Relaxed structures from a DFT study of an O vacancy near the interface of amorphous HfO2 on amorphous InGaZnO4

They can include metastable forms and reference structures, such as a clean host or a free molecule. Learned potentials proposed many of the starting structures, and made any amorphous part.

A reaction's end (Ga20HHf40In20O159Zn20, charge +1), relaxed in HSE06:
260
Lattice="11 0 0 0 11 0 0 0 26.3517" pbc="T T T"
O 7.953 1.047 0.063
O 6.086 8.393 0.114
In 1.736 9.297 0.272
O 4.369 5.724 0.427
O 5.223 0.074 0.492
Ga 0.85 4.301 0.739
O 3.459 8.271 0.664
O 10.362 5.559 0.822
Zn 5.219 2.015 1.031
In 9.613 2.06 0.962
O 0.212 7.924 1.127
O 7.698 9.774 1.509
Zn 6.971 7.445 1.593
O 7.195 5.39 1.665
In 4.855 9.549 1.82
In 9.717 9.483 1.88
O 0.752 10.258 1.881
Zn 7.272 0.579 2.044
In 1.897 1.003 1.954
O 0.76 2.8 2.007
O 1.831 5.346 1.988
O 3.646 2.123 2.238
Ga 9.01 5.481 2.198
In 3.639 6.587 2.19
O 8.782 7.418 2.305
O 6.617 2.398 2.385
Ga 0.669 6.756 2.493
O 9.249 3.649 2.641
O 9.254 0.859 2.708
O 5.354 7.729 2.776
O 3.217 10.411 2.842
Zn 2.957 3.762 2.911
Zn 6.203 4.201 2.921
O 2.007 7.811 3.121
O 5.868 10.821 3.392
O 4.503 4.889 3.462
O 10.464 5.907 3.62
Ga 1.644 9.594 3.594
Zn 4.248 0.895 3.73
Zn 8.152 2.426 3.835
In 0.105 3.831 3.801
O 10.296 9.263 3.94
O 1.226 0.578 4.116
O 7.638 5.979 4.514
In 9.097 7.575 4.511
In 10.196 0.345 4.614
O 1.994 3.999 4.593
In 5.772 7.174 4.742
Ga 6.847 10.356 4.847
O 6.781 3.265 5.022
O 3.668 6.829 4.973
O 7.273 8.624 4.99
O 8.178 0.643 5.249
O 10.229 2.623 5.207
O 3.738 1.672 5.412
In 3.628 4.831 5.548
O 2.039 9.41 5.451
Ga 7.251 4.811 5.873
Zn 5.44 2.14 6.039
In 2.009 0.609 6.111
Ga 2.984 8.007 6.155
O 5.976 0.065 6.323
O 5.629 5.599 6.306
O 9.921 7.495 6.446
O 10.954 10.753 6.521
O 4.731 8.472 6.725
Zn 0.369 8.803 6.758
Ga 10.649 3.041 6.948
Ga 7.736 0.954 7.084
O 8.341 4.898 7.359
O 1.8 7.433 7.419
O 0.072 4.752 7.455
Ga 4.858 10.143 7.464
O 0.995 1.913 7.639
O 3.284 4.508 7.569
Ga 9.771 6.088 7.563
O 6.468 2.229 7.678
Zn 5.529 6.961 7.71
O 3.121 10.71 7.72
O 9.198 2.163 7.763
Zn 1.743 5.61 8.102
O 8.46 10.606 8.103
In 10.386 0.405 8.476
O 7.163 7.301 8.666
In 7.801 3.458 8.853
O 0.577 9.566 8.857
O 5.733 10.409 9.028
Zn 2.009 2.271 9.203
Ga 4.21 4.526 9.231
O 4.486 6.442 9.261
O 10.212 6.684 9.316
In 7.533 9.203 9.252
Ga 2.363 9.998 9.276
Zn 5.488 1.385 9.423
O 3.917 2.683 9.571
O 6.116 4.491 9.889
O 3.624 8.899 10.018
O 2.406 5.385 10.132
Ga 10.87 8.334 10.05
O 7.177 1.955 10.224
O 2.158 0.475 10.312
O 10.073 0.964 10.458
In 6.294 6.609 10.494
O 8.954 3.971 10.585
Ga 3.143 7.131 10.555
O 9.254 9.053 10.586
Ga 9.607 5.684 10.751
O 1.267 2.756 10.977
O 1.374 7.914 11.038
O 6.471 8.772 11.077
Ga 4.904 9.834 11.111
O 5.07 0.656 11.293
In 8.272 0.696 11.371
Zn 0.649 0.644 11.589
In 3.41 1.802 11.583
Zn 6.859 3.392 11.572
Ga 1.712 4.402 11.64
O 8.134 6.431 11.553
O 10.996 5.203 11.852
O 4.557 6.679 11.898
O 3.458 3.85 12.171
In 9.959 3.19 12.357
In 8.582 8.586 12.536
H 5.99 4.473 12.592
O 0.285 9.985 12.572
O 7.948 2.262 12.85
O 4.202 9.388 12.77
Ga 4.474 5.135 12.895
Ga 1.04 8.348 12.914
O 8.05 10.6 13.051
O 10.348 7.515 13.229
O 10.881 1.639 13.317
O 2.692 1.015 13.355
Zn 7.835 5.924 13.446
O 1.967 6.748 13.426
Zn 5.483 8.168 13.42
O 1.202 3.982 13.62
O 9.401 4.584 13.842
O 7.255 7.712 13.793
Hf 0.146 5.762 14.041
Zn 10.504 10.791 14.07
Zn 3.28 10.315 14.164
Hf 1.584 2.217 14.511
Hf 7.574 1.066 14.651
O 6.952 4.83 14.711
O 4.157 5.4 14.691
O 1.794 8.896 14.756
O 4.713 8.036 15.246
O 5.852 2.358 15.282
Hf 2.881 7.183 15.282
O 9.149 0.064 15.403
O 0.844 0.37 15.587
O 8.682 2.489 15.713
O 3.225 2.558 15.748
O 9.863 6.118 15.669
O 6.319 10.884 15.743
Hf 5.38 4.24 15.802
O 1.405 5.81 15.789
Hf 8.621 4.499 15.87
O 3.758 10.516 16.049
O 0.633 2.838 16.259
Hf 4.705 1.18 16.598
Hf 10.201 1.348 16.634
Hf 5.626 9.161 16.654
Hf 1.213 9.667 16.793
O 6.935 4.955 17.132
O 2.465 8.014 17.128
O 7.351 8.216 17.067
O 10.71 8.182 17.178
Hf 0.108 6.178 17.311
Hf 2.242 3.309 17.512
O 4.354 4.124 17.547
O 9.871 4.505 17.525
O 10.485 10.639 17.771
O 4.946 7.545 17.932
O 5.987 1.62 18.101
Hf 8.993 8.877 18.149
O 3.473 1.858 18.241
O 9.467 1.956 18.389
O 1.69 5.08 18.403
Hf 6.567 6.49 18.374
O 2.179 10.324 18.37
O 5.092 10.085 18.457
O 7.981 10.526 18.654
O 1.113 2.371 18.916
Hf 3.479 8.633 19.026
O 8.22 7.243 19.236
Hf 5.207 3.212 19.27
Hf 10.25 3.638 19.347
O 10.61 6.106 19.352
Hf 9.691 0.393 19.729
O 5.728 5.316 19.714
Hf 6.373 0.327 19.802
Hf 2.563 0.836 19.797
O 1.68 7.861 19.762
O 9.99 9.175 19.941
O 8.686 4.616 20.239
O 6.863 2.54 20.256
Hf 1.411 5.875 20.331
O 4.604 1.346 20.43
O 0.586 0.206 20.647
O 4.282 7.631 20.638
O 3.078 9.989 20.637
O 9.81 2.202 20.824
O 4.071 3.837 20.809
O 0.5 4.142 20.928
Hf 9.28 6.468 20.914
O 8.137 0.226 21.031
Hf 0.75 9.163 21.101
O 6.055 9.878 21.422
O 2.334 1.97 21.522
Hf 4.668 5.729 21.608
O 0.146 7.019 21.724
Hf 7.721 3.556 21.759
O 8.053 7.739 21.888
Hf 0.457 2.258 21.992
O 2.569 5.968 21.964
O 6.553 5.197 22.202
Hf 4.238 9.218 22.256
Hf 4.198 2.347 22.38
Hf 7.956 9.709 22.388
O 2.106 8.696 22.598
O 10.144 9.538 22.581
O 8.949 5.349 22.71
O 4.128 0.225 22.865
O 6.277 2.478 22.915
O 5.129 7.352 23.064
O 4.192 4.289 23.231
O 8.885 2.766 23.267
Hf 1.567 6.959 23.437
O 0.643 0.793 23.512
Hf 7.247 6.668 23.53
O 0.518 3.382 23.635
O 8.547 0.038 24.03
O 7.247 8.728 24.084
O 3.312 2.102 24.349
Hf 9.734 4.368 24.372
Hf 10.439 10.382 24.413
Hf 7.428 1.937 24.541
O 0.123 6 24.544
O 4.026 9.246 24.488
O 6.167 0.309 24.602
O 2.978 6.345 24.688
Hf 4.175 0.216 24.891
O 5.924 5.848 24.898
O 0.654 8.606 24.908
Hf 1.25 2.011 25.072
O 8.581 6.316 25.092
Hf 3.976 4.343 25.199
Hf 4.612 7.41 25.322
O 8.191 3.624 25.503
O 5.514 3.113 25.822
Hf 10.193 7.24 25.831
Hf 7.313 9.992 25.779
O 9.321 9.184 25.876
O 10.847 0.72 25.972
O 10.716 3.255 25.969
O 2.245 3.673 26.043
O 2.424 0.342 26.148
Zn 6.781 4.722 26.255

A reaction's end (Ga20HHf40In20O159Zn20, charge +1), relaxed in HSE06:
260
Lattice="11 0 0 0 11 0 0 0 26.3517" pbc="T T T"
O 7.983 1.048 0.076
O 6.124 8.391 0.103
In 1.762 9.3 0.294
O 4.394 5.733 0.427
O 5.24 0.081 0.5
Ga 0.88 4.31 0.738
O 3.495 8.284 0.667
O 10.378 5.555 0.805
Zn 5.246 2.019 1.048
In 9.638 2.071 0.983
O 0.238 7.926 1.132
O 7.714 9.787 1.518
Zn 6.999 7.459 1.596
O 7.22 5.404 1.67
In 4.874 9.579 1.844
In 9.741 9.504 1.889
O 0.777 10.271 1.893
In 1.915 1.022 1.978
O 0.78 2.821 2.011
O 1.857 5.375 1.973
Zn 7.301 0.594 2.074
O 3.668 2.144 2.246
Ga 9.038 5.494 2.199
In 3.662 6.612 2.183
O 8.809 7.436 2.306
O 6.639 2.418 2.408
Ga 0.7 6.775 2.51
O 9.264 3.658 2.643
O 9.277 0.858 2.714
O 5.378 7.753 2.766
Zn 2.984 3.787 2.908
Zn 6.225 4.227 2.943
O 3.233 10.441 2.86
O 2.03 7.841 3.128
O 5.882 10.85 3.416
O 4.52 4.939 3.465
O 10.483 5.919 3.612
Ga 1.654 9.624 3.612
Zn 4.263 0.927 3.758
In 0.119 3.845 3.809
Zn 8.167 2.462 3.88
O 10.322 9.292 3.949
O 1.227 0.638 4.121
O 7.647 6.01 4.51
In 9.104 7.608 4.506
In 10.202 0.373 4.636
O 2.01 4.043 4.574
In 5.788 7.216 4.734
Ga 6.847 10.399 4.888
O 3.685 6.915 4.989
O 7.282 8.664 4.991
O 6.777 3.306 5.055
O 10.198 2.671 5.213
O 8.182 0.691 5.268
O 3.747 1.721 5.426
In 3.623 4.912 5.531
O 2.057 9.494 5.46
Ga 7.252 4.862 5.892
In 2.003 0.684 6.129
Zn 5.437 2.192 6.089
Ga 2.998 8.094 6.176
O 5.633 5.667 6.304
O 5.99 0.121 6.364
O 9.921 7.567 6.43
O 10.96 10.828 6.551
O 4.728 8.582 6.745
Zn 0.358 8.884 6.777
Ga 10.6 3.12 6.956
Ga 7.737 1.015 7.114
O 0.069 4.835 7.396
O 8.347 4.954 7.362
O 1.782 7.541 7.415
O 3.238 4.603 7.53
Ga 9.761 6.16 7.545
Ga 4.862 10.229 7.53
O 0.952 2.002 7.658
O 6.456 2.267 7.745
Zn 5.567 7.066 7.681
O 9.169 2.231 7.787
O 3.132 10.841 7.761
Zn 1.704 5.721 8.086
O 8.479 10.68 8.135
In 10.375 0.516 8.54
O 7.181 7.407 8.651
In 7.778 3.545 8.919
O 0.562 9.69 8.903
Ga 4.203 4.659 9.143
O 5.755 10.504 9.089
Zn 1.941 2.472 9.206
O 4.46 6.603 9.203
O 10.261 6.778 9.268
In 7.562 9.287 9.303
Ga 2.337 10.169 9.309
Zn 5.463 1.519 9.459
O 3.853 2.832 9.586
O 6.066 4.623 9.686
O 3.589 9.054 10.033
O 2.413 5.532 10.072
Ga 10.874 8.415 10.063
O 2.013 0.651 10.321
O 7.112 2.152 10.387
O 9.175 4.027 10.413
In 6.272 6.656 10.441
Ga 3.157 7.261 10.52
O 10.002 1.084 10.558
O 9.248 9.059 10.619
Ga 9.626 5.768 10.68
O 1.19 3.044 10.953
O 1.371 7.979 11.053
O 6.463 8.835 11.111
Ga 4.912 9.951 11.101
O 4.939 0.784 11.262
O 8.121 6.451 11.466
In 8.204 0.881 11.553
In 3.293 1.958 11.585
Ga 1.765 4.695 11.639
Zn 0.582 0.533 11.665
Zn 6.415 3.412 11.738
O 0.001 5.371 11.839
O 4.534 6.717 11.86
In 10.293 3.234 12.062
O 3.348 3.959 12.274
In 8.469 8.497 12.529
O 0.199 9.933 12.607
Ga 4.747 5.037 12.763
O 4.244 9.488 12.765
Ga 0.956 8.291 12.925
O 7.386 2.136 13.101
O 8.106 10.548 13.09
O 2.51 1.058 13.277
O 10.675 1.609 13.273
Zn 7.664 5.704 13.288
O 10.252 7.516 13.29
Zn 5.374 8.06 13.294
O 1.868 6.61 13.352
O 0.938 3.899 13.637
O 9.244 4.527 13.734
O 7.135 7.49 13.754
H 7.015 3.479 13.985
Hf 10.994 5.726 14.023
Zn 10.219 10.733 14.016
Zn 3.17 10.345 14.054
Hf 1.431 2.183 14.531
O 6.804 4.261 14.561
O 4.221 5.389 14.603
O 1.789 8.785 14.653
Hf 7.39 0.927 14.754
O 4.646 7.988 15.15
Hf 2.842 7.057 15.17
O 0.622 0.308 15.471
O 5.674 2.057 15.503
O 8.957 10.899 15.52
O 3.099 2.902 15.626
O 9.753 6.013 15.668
O 6.111 10.578 15.653
O 8.571 2.371 15.752
Hf 4.994 3.95 15.775
O 1.319 5.794 15.761
Hf 8.544 4.377 15.858
O 3.171 10.736 15.958
O 0.569 2.692 16.36
Hf 5.786 8.783 16.545
Hf 10.085 1.206 16.631
Hf 1.355 9.695 16.684
Hf 4.712 0.718 16.804
O 6.85 4.911 16.921
O 2.574 8.003 17.042
O 7.521 8.005 17.008
O 10.751 8.106 17.166
Hf 0.028 6.105 17.278
Hf 2.212 3.225 17.528
O 9.759 4.423 17.527
O 4.29 4.073 17.625
O 10.501 10.565 17.801
O 5.072 7.394 17.943
O 4.951 9.972 18.027
O 6.021 1.464 18.208
O 3.473 1.748 18.207
Hf 9.068 8.81 18.154
O 9.469 1.876 18.425
O 1.621 4.98 18.373
Hf 6.665 6.302 18.356
O 2.174 10.247 18.395
O 7.991 10.427 18.73
Hf 3.511 8.55 18.947
O 1.138 2.288 18.997
O 8.258 7.161 19.242
Hf 5.215 3.108 19.282
Hf 10.288 3.561 19.335
O 10.626 6.05 19.343
Hf 9.79 0.327 19.743
O 5.828 5.149 19.696
O 1.734 7.792 19.733
Hf 2.589 0.761 19.817
Hf 6.54 0.382 19.944
O 10.023 9.088 19.966
O 8.724 4.547 20.245
O 6.913 2.47 20.302
Hf 1.436 5.82 20.307
O 4.642 1.303 20.445
O 4.346 7.537 20.583
O 3.238 9.92 20.567
O 0.66 0.102 20.667
O 9.891 2.141 20.829
O 4.092 3.788 20.807
O 0.52 4.115 20.939
Hf 9.313 6.412 20.908
O 8.258 0.218 21.098
Hf 0.779 9.067 21.086
O 6.137 9.864 21.412
O 2.374 1.911 21.54
Hf 4.698 5.688 21.593
O 0.188 6.976 21.706
Hf 7.756 3.548 21.793
O 2.599 5.924 21.947
O 8.104 7.698 21.895
Hf 0.508 2.255 22.01
O 6.582 5.179 22.204
Hf 4.302 9.182 22.231
Hf 4.226 2.313 22.396
Hf 8.04 9.658 22.412
O 2.169 8.655 22.561
O 10.192 9.488 22.605
O 8.976 5.308 22.711
O 4.177 0.185 22.86
O 6.311 2.455 22.927
O 5.168 7.33 23.042
O 4.224 4.263 23.233
O 8.925 2.747 23.281
Hf 1.62 6.927 23.427
O 0.675 0.785 23.527
Hf 7.278 6.649 23.533
O 0.56 3.378 23.647
O 8.59 0.013 24.049
O 7.288 8.707 24.085
O 3.346 2.068 24.351
Hf 9.773 4.36 24.389
Hf 10.488 10.371 24.429
O 0.164 5.995 24.538
O 4.06 9.22 24.477
O 6.201 0.295 24.615
Hf 7.468 1.919 24.557
O 3.023 6.327 24.677
Hf 4.206 0.185 24.895
O 5.954 5.836 24.901
O 0.701 8.603 24.914
Hf 1.286 1.995 25.09
O 8.624 6.309 25.081
Hf 4.013 4.341 25.204
Hf 4.649 7.406 25.332
O 8.22 3.62 25.506
O 5.543 3.114 25.835
Hf 10.233 7.238 25.83
Hf 7.352 9.986 25.791
O 9.357 9.177 25.891
O 10.878 0.712 25.987
O 10.749 3.246 25.975
O 2.28 3.668 26.046
O 2.455 0.333 26.152
Zn 6.812 4.714 26.269
